Relaxed point defects in Ba2NiUO6 (Fm-3m)

Each is one defect in a periodic cell, named by the atoms that it adds and removes. Nearby atoms may have rearranged, and its site needn't be the most stable one. Unless it was free, the lattice is the bulk crystal's, which may come from another functional.

One interstitial Cu atom (Ba16CuNi8O48U8, net moment 17 μB), relaxed in r2SCAN+U with the lattice free:
81
Lattice="0.0021 -8.3793 -8.4172 -8.4475 -8.3496 -0.0276 0 8.322 -8.3599" pbc="T T T"
Ni -0.025 -0.087 -16.769
Ni -4.227 -4.146 -16.665
O -8.411 -8.387 -14.775
Ba -6.36 -6.326 -14.659
Ba -2.065 -2.113 -14.653
O -4.218 -4.019 -14.636
O -8.409 -10.571 -12.677
U -8.381 -8.453 -12.651
O -4.214 -6.283 -12.715
O -6.255 -8.453 -12.63
O -8.339 -6.291 -12.586
Ni -8.425 -4.238 -12.612
O -6.305 -4.177 -12.591
U -4.223 -4.188 -12.57
O -2.142 -4.198 -12.582
O -2.092 -0.047 -12.587
O -4.23 -2.101 -12.374
Ba -1.625 1.961 -10.584
Ba -6.336 -10.493 -10.533
O -8.381 -8.464 -10.484
O -4.211 -8.316 -10.493
Ba -6.285 -6.348 -10.536
Ba -2.185 -6.313 -10.499
O -4.23 -4.354 -10.499
O -8.427 -4.17 -10.483
O -0.022 -4.191 -10.481
Ba -6.363 -2.14 -10.494
Ba -2.056 -2.109 -10.521
O -4.229 0.376 -10.491
Cu -4.213 2.279 -10.011
O -4.221 -2.089 -8.615
O -4.229 -10.462 -8.501
O -0.045 -6.297 -8.467
O -6.38 -12.545 -8.384
Ni -8.423 -8.406 -8.419
O -6.307 -8.399 -8.387
U -4.222 -8.396 -8.4
O -2.138 -8.408 -8.405
O -8.406 -6.294 -8.446
U -8.431 -4.205 -8.384
O -6.348 -4.199 -8.399
Ni -4.226 -4.203 -8.406
O -2.102 -4.2 -8.401
U -0.02 -4.204 -8.383
O -8.431 -2.134 -8.357
O -6.287 -0.024 -8.427
U -4.226 -0.025 -8.373
O -2.166 -0.018 -8.404
O -4.219 -6.315 -8.31
O -0.02 -2.133 -8.338
O -2.073 4.157 -8.33
O -4.231 2.089 -8.023
Ba -6.352 -10.459 -6.319
O -4.229 -8.518 -6.322
Ba -6.341 -6.314 -6.335
Ba -2.074 -6.345 -6.304
O -8.43 -4.272 -6.309
O -0.023 -4.255 -6.31
O -4.233 -4.062 -6.316
Ba -2.145 -2.162 -6.313
Ba -6.339 -2.133 -6.279
O -4.22 -0.229 -6.311
O -0.041 -0.009 -6.308
Ba -2.115 2.085 -6.268
O -4.232 -6.292 -4.491
O -0.043 -2.144 -4.271
O -6.437 -8.372 -4.229
Ni -4.189 -8.339 -4.232
O -6.306 -4.283 -4.195
U -4.227 -4.261 -4.221
O -2.149 -4.263 -4.202
Ni -4.231 -0.058 -4.204
O -2.141 -0.084 -4.226
U -0.074 -0.076 -4.238
O -0.115 2.027 -4.171
Ni -0.025 4.147 -4.196
O -4.219 -2.203 -4.083
Ba -6.81 -6.341 -2.201
Ba -2.143 -2.145 -2.086
O -0.073 -0.093 -2.131
O -4.226 -4.22 -2.034
